Relaxed structures: amorphous Ta59La33Ge8 oxide

A learned potential made each cell by melting and quenching, and DFT then relaxed it at 0 K.

A cell of the glass, with its volume free (Ge2La11O68Ta19), relaxed in r2SCAN+rVV10:
100
Lattice="11.3211 0 0 0 11.3211 0 0 0 11.3211" pbc="T T T"
O 1.406 5.806 0.024
O 0.464 8.437 0.323
O 1.78 2.021 0.402
O 2.872 9.774 0.387
O 7.385 10.863 0.392
La 0.722 11.263 0.493
O 6.341 1.803 0.903
La 8.647 3.364 1.104
O 8.464 5.763 1.204
Ta 8.608 9.357 1.176
O 9.953 10.656 1.184
Ta 5.233 3.877 1.296
Ge 5.273 8.181 1.47
O 1.804 4.025 1.832
O 4.588 5.508 1.787
O 6.989 7.77 1.821
O 5.157 9.95 1.808
Ge 0.24 8.161 2.051
Ta 6.811 0.306 2.179
O 3.119 0.424 2.219
O 9.809 8.24 2.194
O 3.754 7.925 2.362
Ta 2.244 2.207 2.496
O 1.237 9.599 2.543
Ta 3.2 9.906 2.508
O 0.664 1.123 2.627
O 4.255 2.838 2.599
O 6.767 3.992 2.559
O 10.224 3.661 2.714
O 8.162 1.409 2.796
O 7.837 10.102 2.795
O 0.759 6.801 2.972
La 2.804 5.582 3.364
La 7.605 6.105 3.561
O 5.699 0.424 3.746
La 10.238 11.16 3.793
O 2.125 2.946 4.178
O 9.695 6.035 4.264
O 3.51 9.979 4.351
La 6.136 2.809 4.55
Ta 10.094 3.67 4.548
O 6.382 7.905 4.624
O 4.75 4.992 4.701
O 10.924 8.809 4.665
O 10.664 1.949 5.021
O 8.25 3.819 4.962
Ta 11.177 7.026 4.982
O 1.772 6.877 5.412
Ta 4.9 11.043 5.387
O 8.766 11.045 5.427
O 0.127 4.649 5.475
O 3.846 1.135 5.659
La 1.726 1.946 6.265
O 6.394 0.45 6.369
Ta 6.129 7.936 6.41
O 4.786 9.505 6.54
O 5.773 3.647 6.645
Ta 4.391 4.991 6.578
O 2.719 4.252 6.692
O 4.424 6.932 6.738
O 10.652 7.003 6.824
O 1.113 10.878 6.877
O 7.124 6.441 6.959
La 2.525 8.463 6.958
Ta 8.084 11.12 7.118
O 7.418 9.178 7.155
O 8.927 1.482 7.682
La 0.492 5.012 7.733
O 9.731 10.159 7.873
O 0.277 2.48 8.032
O 3.292 1.853 8.271
O 9.536 4.095 8.41
La 9.086 7.817 8.374
La 7.181 4.25 8.482
Ta 0.153 10.677 8.457
O 4.688 4.802 8.593
O 1.937 6.768 8.639
Ta 9.993 2.359 9.012
O 0.479 8.932 9.024
O 3.684 9.002 8.963
O 7.321 11.175 9.012
Ta 3.948 3.189 9.299
O 5.806 2.427 9.391
O 7.767 6.243 9.53
O 2.072 3.933 9.554
O 10.703 6.42 9.597
O 1.834 11.177 9.576
O 10.692 0.576 9.766
Ta 3.469 10.403 10.066
Ta 0.912 7.197 10.161
Ta 6.718 0.977 10.325
O 8.323 2.207 10.252
O 4.938 0.169 10.386
O 10.818 3.366 10.809
O 8.396 8.262 10.939
O 3.99 3.316 11.218
O 6.517 4.652 11.207
O 5.482 7.476 11.193
Ta 1.273 3.824 11.253
Ta 7.245 6.524 11.295

A cell of the glass, with its volume free (Ge3La10O66Ta18), relaxed in r2SCAN+rVV10:
97
Lattice="11.2602 0 0 0 11.2602 0 0 0 11.2602" pbc="T T T"
O 7.055 3.573 0.335
O 7.61 6.696 0.37
O 3.773 2.773 0.525
Ta 2.037 2.027 0.615
Ta 3.717 10.019 0.735
O 0.164 0.898 0.905
O 9.324 10.102 0.856
Ta 0.034 10.263 0.89
La 3.156 5.177 0.965
La 5.913 1.532 1.139
O 1.048 6.518 1.394
O 1.416 3.578 1.518
O 3.599 8.218 1.519
O 1.867 9.914 1.7
O 5.394 5.714 1.778
O 9.728 3.287 2.071
La 8.778 7.906 2.106
O 11.119 8.77 2.184
O 2.406 1.158 2.383
Ta 1.791 8.063 2.445
O 6.806 9.044 2.377
O 7.973 1.072 2.481
O 4.536 10.775 2.48
O 3.048 6.367 3.132
O 7.128 3.72 3.22
O 4.958 2.435 3.302
Ta 8.613 2.542 3.352
La 0.169 4.416 3.407
Ta 4.999 6.543 3.395
Ge 5.669 9.771 3.429
O 9.44 5.789 3.685
Ta 3.28 1.704 3.881
O 6.817 6.614 4.05
O 4.754 8.381 4.147
O 1.723 8.495 4.189
O 2.19 3.133 4.277
O 8.873 8.146 4.531
O 4.805 5.044 4.637
O 9.969 2.878 4.673
O 6.166 10.884 4.682
Ta 6.023 3.475 4.779
Ta 8.369 6.261 5.147
O 3.023 0.433 5.246
O 7.381 2.058 5.246
O 1.059 5.655 5.274
O 8.954 10.728 5.321
O 4.623 2.512 5.788
O 7.275 4.643 5.751
Ta 7.333 0.156 6.135
La 3 8.509 6.084
La 2.875 4.342 6.221
Ta 9.164 9.024 6.233
O 10.869 7.88 6.327
O 9.791 5.375 6.388
O 8.261 7.368 6.846
O 4.328 10.19 6.758
Ta 3.989 0.818 6.93
La 9.098 3.166 6.871
Ta 0.216 6.212 6.9
O 10.972 1.492 6.997
O 7.368 9.713 7.009
O 5.872 0.828 7.37
O 2.538 2.18 7.386
O 0.78 4.21 7.495
O 2.209 6.555 7.468
O 8.521 0.912 7.568
O 10.112 9.853 7.708
O 1.821 9.366 7.852
Ge 10.181 0.291 8.13
O 4.189 4.827 8.058
O 4.623 7.732 8.161
Ta 0.823 2.503 8.338
O 3.543 0.223 8.732
O 10.951 6.464 8.849
O 0.751 0.484 8.89
Ta 3.634 6.33 8.892
La 5.484 9.857 8.872
O 10.226 2.885 8.97
La 8.629 7.24 9.325
Ta 2.022 10.364 9.337
O 7.346 5.321 9.388
O 9.796 0.208 9.891
O 7.658 9.366 9.899
O 1.437 2.673 10.149
O 2.132 6.105 10.212
O 3.381 9.159 10.244
O 4.76 5.83 10.488
O 0.632 9.572 10.546
Ge 8.413 10.703 10.698
Ta 0.191 6.284 10.771
O 7.577 0.937 10.927
La 9.515 2.551 11.115
O 10.595 4.752 11.094
Ta 6.553 5.294 11.066
O 2.63 0.2 11.176
O 10.117 7.522 11.156
O 5.285 10.714 11.212

A cell of the glass, with its volume free (Ge3La10O66Ta18), relaxed in r2SCAN+rVV10:
97
Lattice="11.0169 0 0 0 11.0169 0 0 0 11.0169" pbc="T T T"
O 1.232 1.222 0.003
Ta 1.317 3.131 0.325
O 10.54 9.388 0.31
O 10.186 2.747 0.375
La 8.24 8.582 0.448
O 9.518 6.359 0.571
Ta 4.576 9.475 0.723
O 5.105 5.194 0.839
O 3.552 7.816 0.833
Ta 1.003 10.416 0.826
O 3.119 10.68 0.83
O 2.889 3.157 1.391
O 6.256 10.137 1.352
La 5.626 3.209 1.883
O 8.818 4.336 1.895
O 1.489 8.86 1.93
O 7.672 1.668 1.962
O 0.598 3.747 2.234
O 2.2 5.975 2.213
O 0.166 0.33 2.26
Ge 8.872 6.035 2.294
O 7.476 7.066 2.253
O 8.476 9.664 2.589
Ta 7.198 0.06 2.795
O 4.187 9.32 2.829
La 9.88 2.323 2.852
Ta 2.891 7.603 2.86
O 5.296 0.813 3.154
Ta 2.24 4.103 3.216
O 4.147 4.123 3.502
O 9.786 6.681 3.638
O 4.495 6.833 3.632
O 6.63 4.679 3.659
O 8.736 0.711 4.113
O 2.068 2.413 4.132
La 0.146 9.801 4.084
O 1.785 7.905 4.318
Ta 4.332 10.599 4.324
O 2.462 10.758 4.422
La 7.66 7.956 4.457
Ta 5.246 5.362 4.639
O 6.624 10.215 4.568
O 1.807 4.987 4.772
O 0.209 0.8 5.317
O 9.184 9.553 5.498
O 6.743 1.561 5.617
La 0.292 6.431 5.572
O 4.512 9.193 5.611
O 4.089 1.112 5.724
Ta 1.894 1.375 5.714
O 6.519 6.376 5.742
Ta 8.074 0.177 5.81
O 4.966 3.956 6.031
O 9.999 4.223 6.102
O 3.918 6.349 6.274
O 9.076 7.105 6.478
O 0.298 8.798 6.481
Ta 5.362 2.257 6.719
O 1.517 2.918 6.795
Ge 4.232 7.954 6.806
O 8.988 1.344 6.986
O 7.711 9.848 7.31
O 1.997 0.129 7.428
Ta 10.906 3.825 7.612
Ta 9.42 8.594 7.601
O 0.91 5.369 7.734
O 2.797 8.389 7.735
La 7.449 5.749 7.811
O 6.728 3.246 7.95
O 5.58 8.22 7.914
La 3.226 4.709 7.962
Ta 1.289 9.465 8.044
O 4.052 2.489 8.055
O 5.999 0.73 8.16
O 10.307 10.376 8.365
Ge 9.738 0.99 8.537
O 10.959 2.176 8.723
O 10.977 7.99 8.75
Ta 6.228 9.91 8.696
O 9.47 4.51 8.922
O 8.33 7.742 8.896
O 5.41 5.612 9.039
La 3.2 1.024 9.624
Ta 6.906 2.355 9.607
O 8.484 1.33 9.711
O 2.311 3.327 9.786
O 2.937 6.216 9.887
O 1.664 9.763 9.905
O 4.654 10.118 9.871
O 7.443 10.106 9.974
O 7.562 3.832 10.587
Ta 4.702 6.416 10.595
O 5.438 1.983 10.671
O 0.397 4.844 10.765
La 0.986 7.177 10.788
O 5.802 8.003 10.82
Ta 9.496 4.398 10.901

A cell of the glass, with its volume free (Ge2La11O68Ta19), relaxed in r2SCAN+rVV10:
100
Lattice="11.5545 0 0 0 11.5545 0 0 0 11.5545" pbc="T T T"
Ta 4.319 3.678 0.03
Ge 3.823 8.273 0.303
O 0.056 8.717 0.323
O 6.289 3.874 0.403
O 4.423 5.537 0.44
O 10.945 6.206 0.373
O 8.114 9.793 0.395
O 7.879 7.159 0.605
Ta 7.082 2.213 0.91
O 5.465 8.29 0.859
O 2.599 7.463 1.27
O 8.666 2.914 1.427
Ta 0.65 7.169 1.47
O 3.392 3.404 1.559
La 10.671 4.151 1.639
O 3.881 0.091 1.765
Ta 7.153 8.417 1.927
O 1.126 5.477 2.336
O 11.371 1.978 2.354
O 6.416 1.542 2.504
La 3.59 5.456 2.69
O 8.895 8.495 2.83
O 6.869 10.067 2.836
O 9.572 5.646 3.029
O 11.429 7.873 2.951
O 6.445 7.126 3.094
O 4.06 8.733 3.454
La 4.964 11.013 3.683
O 5.664 4.694 3.757
Ta 9.789 7.197 4.034
Ta 11.092 1.921 4.121
O 9.244 1.8 4.31
La 8.984 10.47 4.27
O 11.249 11.468 4.441
O 11.482 3.762 4.5
O 2.421 6.601 4.547
La 6.86 2.6 4.599
O 2.666 3.882 4.822
Ta 6.46 6.105 4.767
O 1.916 9.684 4.799
O 4.494 1.599 4.863
Ta 1.13 5.212 5.122
O 8.157 6.959 5.05
Ta 3.509 8.283 5.133
O 6.927 0.048 5.176
O 1.373 1.556 5.15
O 11.166 6.396 5.18
O 10.113 8.77 5.337
O 5.026 7.06 5.556
Ta 1.18 11.121 5.609
Ta 3.131 2.373 5.838
O 7.225 4.642 5.801
O 4.278 9.876 5.94
O 2.794 0.3 6.63
O 9.297 11.47 6.58
O 4.671 3.407 6.811
O 2.354 7.918 6.811
O 1.141 5.285 6.903
O 7.375 9.491 6.934
Ta 7.337 0.059 7.004
O 7.31 1.941 7.037
La 11.485 7.719 7.139
O 0.223 10.486 7.091
O 2.408 2.849 7.681
Ta 3.968 10.812 7.871
La 7.369 4.125 7.957
O 9.75 3.75 8.127
O 3.603 5.911 8.112
Ge 6.589 8.399 8.052
O 5.783 11.392 8.086
O 6.728 6.658 8.224
O 4.844 8.874 8.2
Ta 10.14 10.945 8.23
Ta 3.822 4.114 8.362
Ta 3.059 7.739 8.609
O 2.616 9.717 8.651
O 10.495 6.502 8.932
O 8.351 11.253 8.947
O 10.43 9.288 9.011
O 11.183 0.438 9.325
O 3.514 0.47 9.254
O 5.396 4.143 9.429
O 1.409 7.668 9.392
Ta 10.182 4.767 9.567
La 1.248 2.142 9.685
O 7.273 8.842 9.669
O 2.974 3.692 10.137
O 8.464 5.031 10.205
O 4.079 7.495 10.302
La 1.039 10.071 10.4
Ta 7.252 10.66 10.575
O 11.318 3.691 10.653
La 6.301 6.284 10.754
La 9.63 7.865 10.858
O 5.452 10.727 10.917
O 7.607 0.913 11.169
O 1.959 0.66 11.291
O 4.941 1.791 11.424
Ta 3.82 0.196 11.517
O 3.089 9.811 11.484

A cell of the glass, with its volume free (Ge3La10O66Ta18), relaxed in r2SCAN+rVV10:
97
Lattice="11.0812 0 0 0 11.0812 0 0 0 11.0812" pbc="T T T"
O 2.174 0.069 0.115
O 4.595 4.113 0.069
La 6.573 0.424 0.225
O 1.984 5.727 0.221
O 9.917 5.925 0.297
La 0.364 3.863 0.647
Ge 3.669 5.45 0.721
La 6.153 8.135 0.759
O 2.139 8.46 0.791
Ta 4.283 2.427 1.27
O 7.388 5.503 1.457
O 6.269 2.436 1.603
O 2.648 3.309 1.629
La 0.094 7.536 1.625
O 10.265 9.677 1.558
Ta 3.042 10.018 1.572
O 10.663 1.9 1.697
O 7.594 10.318 2.014
O 4.196 0.677 2.062
O 3.533 5.705 2.459
O 4.434 9.134 2.538
O 8.529 7.828 2.637
O 5.934 6.953 2.709
O 0.96 4.465 2.861
O 1.98 10.617 2.867
O 4.606 3.278 3.131
Ta 9.011 9.681 3.081
Ge 9.969 1.978 3.281
O 8.279 2.411 3.437
Ge 6.492 2.854 3.377
Ta 2.895 4.167 3.536
O 9.455 5.521 3.521
Ta 7.515 6.23 3.465
O 1.097 6.649 3.741
O 9.774 0.342 3.935
O 6.838 4.516 3.949
O 2.365 2.286 4.021
O 10.689 8.781 4.043
La 4.32 7.477 4.262
Ta 11.008 5.061 4.415
La 3.959 0.118 4.468
O 6.088 1.548 4.522
O 10.618 3.073 4.57
O 2.495 8.981 4.676
O 8.051 9.698 4.842
O 4.013 5.088 4.98
O 7.092 7.203 5.035
Ta 0.975 8.054 5.108
O 1.755 4.357 5.322
O 5.282 9.408 5.421
La 8.11 1.066 5.702
O 1.679 0.338 5.785
Ta 2.002 2.325 5.882
O 10.946 6.314 5.905
O 2.524 6.933 6.125
Ta 6.908 8.871 6.205
O 3.748 2.043 6.272
Ta 3.161 5.329 6.764
O 0.483 8.958 6.835
O 0.46 1.963 7.121
O 7.08 10.563 7.248
Ta 0.494 10.846 7.195
O 8.157 5.795 7.27
O 9.728 11.07 7.302
O 8.599 2.618 7.465
O 2.313 3.694 7.518
O 5.978 7.597 7.455
O 8.464 8.491 7.52
O 4.982 5.001 7.566
La 10.234 7.071 8.104
Ta 6.661 5.988 8.195
O 4.1 0.491 8.305
Ta 0.623 3.216 8.629
O 2.726 6.118 8.553
La 4.542 2.766 8.745
O 10.787 4.791 8.794
Ta 8.406 10.026 8.752
O 1.371 11.003 8.815
O 3.05 8.892 9.109
O 6.581 1.848 9.343
Ta 8.343 2.548 9.262
O 7.269 4.311 9.339
O 10.028 9.439 9.463
O 10.448 2.189 9.616
Ta 3.333 10.682 9.681
O 8.602 0.615 9.912
O 7.34 6.713 9.924
O 0.605 7.486 9.923
O 1.839 3.051 10.005
Ta 2.417 7.313 9.987
O 7.182 9.499 10.067
O 4.309 1.486 10.684
La 10.889 0.083 10.95
O 8.85 3.438 11.046
Ta 8.228 5.238 10.97
O 4.286 6.893 10.958
O 4.601 9.968 11.001

A cell of the glass, with its volume free (Ge2La11O68Ta19), relaxed in r2SCAN+rVV10:
100
Lattice="11.264 0 0 0 11.264 0 0 0 11.264" pbc="T T T"
La 0.315 0.866 0.15
O 7.23 2.491 0.127
O 10.595 5.988 0.06
Ta 5.039 6.087 0.092
La 8.228 6.912 0.543
O 3.304 4.707 0.726
O 0.109 8.742 0.74
La 1.714 6.861 0.78
O 7.247 9.287 0.789
O 2.468 1.61 0.91
O 9.578 10.678 1.048
Ta 2.107 3.438 1.253
O 9.471 3.948 1.311
O 4.168 7.189 1.433
O 6.463 5.621 1.574
Ta 7.798 2.936 1.877
O 0.847 4.788 2.076
O 0.078 2.401 2.378
Ta 10.711 9.476 2.443
O 0.532 11.123 2.409
O 8.624 1.439 2.485
O 3.06 9.404 2.486
O 6.099 3.184 2.706
O 8.93 8.329 2.713
La 7.317 10.378 2.907
La 2.948 0.415 3.019
O 2.803 3.268 3.085
Ta 10.436 4.221 3.223
O 2.237 6.706 3.163
Ta 3.964 7.983 3.202
O 5.231 0.151 3.317
O 8.297 4.17 3.413
Ta 6.239 4.924 3.629
O 10.025 6.08 3.57
Ta 10.654 1.11 3.673
O 4.491 5.64 3.652
O 0.27 8.524 3.727
O 5.695 8.558 3.668
O 9.729 10.685 3.783
Ta 2.462 4.961 3.925
Ge 8.834 7.225 4.12
O 7.273 6.488 4.385
O 9.995 2.752 4.48
O 0.602 4.541 4.522
O 7.335 0.776 4.768
O 0.723 1.03 4.947
O 3.484 7.868 5.091
O 2.505 10.465 5.056
Ta 5.48 0.575 5.204
O 3.706 1.459 5.214
O 6.071 4.137 5.301
O 9.024 8.276 5.547
O 2.888 4.656 5.662
La 1.36 8.553 5.9
La 7.97 2.738 5.997
O 5.478 10.252 6.122
La 5.409 7.814 6.256
Ta 2.196 0.603 6.351
O 9.29 4.722 6.524
O 5.889 1.762 6.673
La 0.599 4.118 6.928
O 2.034 2.348 7.094
O 1.355 6.541 7.095
La 4.266 3.529 7.189
O 10.266 2.005 7.359
Ta 8.824 8.89 7.35
O 8.902 10.791 7.439
O 4.37 6.08 7.527
O 1.362 10.542 7.458
O 3.653 0.242 7.733
O 3.213 8.484 7.843
O 7.013 8.93 7.756
O 6.957 4.377 8.03
O 10.663 8.734 8.022
Ta 8.691 5.227 8.201
O 8.634 7.036 8.15
Ta 2.747 6.412 8.432
La 6.115 11.234 8.429
O 7.832 2.018 8.492
O 2.399 4.602 8.603
Ta 9.49 1.035 8.709
Ta 2.996 10.07 8.831
O 10.505 4.724 8.856
O 5.261 2.15 9.215
O 10.629 10.94 9.603
Ta 6.65 3.222 9.712
O 1.156 7.545 9.667
Ta 11.253 8.997 9.847
O 4.544 10.123 9.781
O 7.966 11.238 9.953
O 9.973 2.196 10.22
O 8.382 4.643 10.172
O 1.624 10.148 10.208
O 3.5 6.678 10.262
O 9.319 8.677 10.303
O 5.439 4.491 10.367
O 6.362 7.057 10.561
Ta 10.325 4.25 10.726
O 0.772 3.423 11.064
Ge 8.465 10.061 11.093
